Relaxed structures: Re4Al11

One point defect at a time was put into Re4Al11: Al vacancy (site 4 of 6); Re-on-Al antisite (site 5 of 6); C interstitial. The perfect cell has 30 atoms. Its lattice was held, and the atoms relaxed.

Re4Al11 (P-1), relaxed in r2SCAN:
{"group": "P-1", "cell": {"a": 5.13, "b": 5.168, "c": 8.941, "alpha": 90.78, "beta": 104.86, "gamma": 99.12}, "sites": [["Al", "1a", 0, 0, 0], ["Al", "2i", 0.0957, 0.4946, 0.8724], ["Al", "2i", 0.209, 0.0523, 0.3358], ["Al", "2i", 0.2548, 0.7974, 0.6377], ["Al", "2i", 0.3176, 0.5591, 0.3779], ["Al", "2i", 0.4642, 0.1449, 0.8717], ["Re", "2i", 0.1566, 0.2778, 0.6042], ["Re", "2i", 0.3891, 0.3378, 0.1312]]}

Re4Al11 (P-1), relaxed in PBEsol:
{"group": "P-1", "cell": {"a": 5.137, "b": 5.16, "c": 8.937, "alpha": 90.63, "beta": 104.98, "gamma": 99.43}, "sites": [["Al", "1a", 0, 0, 0], ["Al", "2i", 0.0954, 0.4963, 0.8721], ["Al", "2i", 0.2047, 0.0558, 0.3341], ["Al", "2i", 0.2571, 0.7997, 0.6372], ["Al", "2i", 0.3194, 0.5637, 0.3783], ["Al", "2i", 0.464, 0.1454, 0.8721], ["Re", "2i", 0.1555, 0.2793, 0.6039], ["Re", "2i", 0.3899, 0.3389, 0.1318]]}

A neutral Al vacancy (site 4 of 6) in Re4Al11 (P-1), 30-atom cell, relaxed in r2SCAN:
29
Lattice="4.2982 5.1132 0.0017 5.9619 -5.0882 0.0085 -2.8298 0.4803 -8.6314" pbc="T T T"
Al 7.427 0.504 -8.58
Re 4.563 -2.933 -7.481
Al 1.967 -2.051 -7.489
Al -0.185 -0.282 -7.534
Al 4.879 -0.307 -7.517
Re 3.726 2.169 -7.501
Al 1.106 2.973 -7.539
Al 2.479 0.641 -5.76
Al 7.61 0.674 -5.737
Al -0.099 1.315 -5.456
Al 5.04 1.339 -5.485
Al 2.615 3.21 -5.388
Al 3.391 -1.865 -5.217
Re 0.831 -1.135 -5.205
Re 5.949 -1.128 -5.184
Re 6.543 1.621 -3.406
Re 1.463 1.733 -3.446
Al 3.971 2.421 -3.27
Al 4.795 -2.747 -3.196
Al 7.54 -0.744 -3.134
Al 4.686 -0.165 -2.98
Al 0.143 -0.254 -2.789
Al 2.479 0.682 -1.244
Al 5.543 2.654 -1.153
Al 6.338 -2.497 -1.091
Re 3.729 -1.697 -1.081
Al 7.691 0.814 -1.091
Re 2.888 3.44 -1.121
Al 5.155 0.049 -0.111

A neutral Al vacancy (site 4 of 6) in Re4Al11 (P-1), 30-atom cell, relaxed in PBEsol:
29
Lattice="4.2917 5.0899 -0.0004 5.9827 -5.09 0.0008 -2.8267 0.4827 -8.6199" pbc="T T T"
Al 7.441 0.485 -8.58
Re 4.588 -2.936 -7.472
Al 1.987 -2.059 -7.48
Al -0.181 -0.285 -7.535
Al 4.892 -0.326 -7.517
Re 3.738 2.156 -7.491
Al 1.111 2.951 -7.533
Al 2.477 0.644 -5.758
Al 7.613 0.666 -5.746
Al 5.049 1.308 -5.482
Al -0.099 1.29 -5.446
Al 2.619 3.217 -5.383
Al 3.408 -1.846 -5.2
Re 5.971 -1.153 -5.184
Re 0.845 -1.15 -5.203
Re 6.547 1.61 -3.406
Re 1.457 1.741 -3.446
Al 3.971 2.389 -3.274
Al 4.81 -2.778 -3.196
Al 7.555 -0.746 -3.138
Al 4.713 -0.192 -2.974
Al 0.15 -0.259 -2.791
Al 2.488 0.672 -1.26
Al 5.542 2.64 -1.158
Al 6.354 -2.493 -1.098
Re 3.737 -1.709 -1.087
Al 7.701 0.792 -1.089
Re 2.884 3.418 -1.128
Al 5.158 0.04 -0.111

A neutral Re-on-Al antisite (site 5 of 6) in Re4Al11 (P-1), 30-atom cell, relaxed in r2SCAN:
30
Lattice="4.2982 5.1132 0.0017 5.9619 -5.0882 0.0085 -2.8298 0.4803 -8.6314" pbc="T T T"
Al 7.403 0.514 -8.596
Al 1.124 3.02 -7.55
Re 4.517 -2.909 -7.452
Al 1.878 -2.037 -7.5
Al -0.306 -0.321 -7.526
Al 4.826 -0.26 -7.517
Re 3.692 2.175 -7.497
Al 2.609 0.493 -5.761
Al 7.776 0.578 -5.635
Al 0.084 1.334 -5.53
Al 5.188 1.404 -5.548
Re 3.581 -1.834 -5.412
Al 2.567 3.092 -5.362
Re 0.711 -1.124 -5.186
Re 5.942 -1.146 -5.158
Re 6.601 1.626 -3.458
Re 1.454 1.62 -3.4
Al 3.97 2.411 -3.254
Al 4.824 -2.741 -3.229
Al 2.33 -0.849 -3.186
Al 7.457 -0.827 -3.083
Al 4.854 -0.121 -2.908
Al -0.223 -0.148 -2.848
Al 6.313 -2.491 -1.094
Re 3.722 -1.651 -1.13
Al 2.544 0.789 -1.148
Al 7.681 0.843 -1.105
Al 5.505 2.649 -1.115
Re 2.867 3.443 -1.098
Al 5.097 0.06 -0.03

A neutral Re-on-Al antisite (site 5 of 6) in Re4Al11 (P-1), 30-atom cell, relaxed in PBEsol:
30
Lattice="4.2917 5.0899 -0.0004 5.9827 -5.09 0.0008 -2.8267 0.4827 -8.6199" pbc="T T T"
Al 7.415 0.495 -8.594
Al 1.902 -2.052 -7.485
Al -0.292 -0.322 -7.518
Al 4.843 -0.278 -7.516
Re 3.702 2.165 -7.491
Al 1.127 2.997 -7.538
Re 4.542 -2.911 -7.449
Al 2.6 0.499 -5.767
Al 7.743 0.584 -5.675
Al 0.064 1.311 -5.514
Al 5.162 1.362 -5.533
Re 3.6 -1.822 -5.401
Al 2.574 3.104 -5.356
Re 5.968 -1.167 -5.158
Re 0.74 -1.141 -5.182
Re 6.61 1.619 -3.469
Re 1.446 1.623 -3.397
Al 3.968 2.369 -3.257
Al 4.837 -2.767 -3.234
Al 2.366 -0.835 -3.198
Al 7.491 -0.829 -3.098
Al 4.896 -0.15 -2.891
Al -0.193 -0.17 -2.836
Al 6.326 -2.487 -1.102
Re 3.73 -1.663 -1.135
Al 2.537 0.78 -1.144
Al 7.683 0.82 -1.108
Al 5.505 2.637 -1.122
Re 2.862 3.421 -1.101
Al 5.1 0.046 -0.025

A neutral C interstitial in Re4Al11 (P-1), 30-atom cell, relaxed in r2SCAN:
31
Lattice="4.2982 5.1132 0.0017 5.9619 -5.0882 0.0085 -2.8298 0.4803 -8.6314" pbc="T T T"
Al 2.259 0.5 -8.553
Al 4.901 -0.283 -7.569
Al 1.108 3.008 -7.566
Re 4.54 -2.93 -7.48
Al 1.906 -2.086 -7.519
Al -0.271 -0.304 -7.507
Re 3.696 2.191 -7.548
Al 7.611 0.589 -5.793
Al 2.572 0.624 -5.688
Al -0.055 1.32 -5.482
Al 5.042 1.357 -5.513
Al 3.385 -1.998 -5.37
Al 2.606 3.168 -5.391
Re 0.776 -1.141 -5.188
Re 5.918 -1.142 -5.178
C 4.085 -0.224 -4.626
Re 1.392 1.688 -3.403
Re 6.618 1.679 -3.428
Al 3.935 2.359 -3.27
Al 4.815 -2.759 -3.184
Al 7.539 -0.769 -3.181
Al 2.55 -0.725 -3.244
Al -0.095 -0.2 -2.818
Al 4.988 -0.142 -2.769
Al 5.497 2.629 -1.153
Al 6.321 -2.446 -1.081
Re 3.716 -1.647 -1.087
Al 2.507 0.807 -1.123
Al 7.637 0.824 -1.127
Re 2.875 3.456 -1.141
Al 5.954 -5.06 -0.017

A neutral C interstitial in Re4Al11 (P-1), 30-atom cell, relaxed in PBEsol:
31
Lattice="4.2917 5.0899 -0.0004 5.9827 -5.09 0.0008 -2.8267 0.4827 -8.6199" pbc="T T T"
Al 2.264 0.496 -8.551
Al 4.903 -0.302 -7.561
Al 1.108 2.989 -7.557
Re 4.563 -2.934 -7.473
Al 1.921 -2.09 -7.518
Al -0.265 -0.306 -7.505
Re 3.703 2.181 -7.54
Al 7.626 0.57 -5.793
Al 2.582 0.615 -5.693
Al -0.046 1.308 -5.479
Al 5.062 1.344 -5.519
Al 3.394 -1.998 -5.37
Al 2.608 3.16 -5.382
Re 5.93 -1.157 -5.172
Re 0.789 -1.148 -5.182
C 4.11 -0.235 -4.627
Re 1.397 1.684 -3.404
Re 6.623 1.664 -3.43
Al 3.939 2.321 -3.274
Al 4.828 -2.775 -3.193
Al 7.557 -0.779 -3.184
Al 2.56 -0.724 -3.246
Al -0.086 -0.209 -2.812
Al 5.007 -0.161 -2.758
Al 5.497 2.621 -1.157
Al 6.335 -2.452 -1.09
Re 3.723 -1.656 -1.093
Al 2.506 0.798 -1.122
Al 7.646 0.805 -1.126
Re 2.867 3.435 -1.143
Al 5.965 -5.06 -0.018
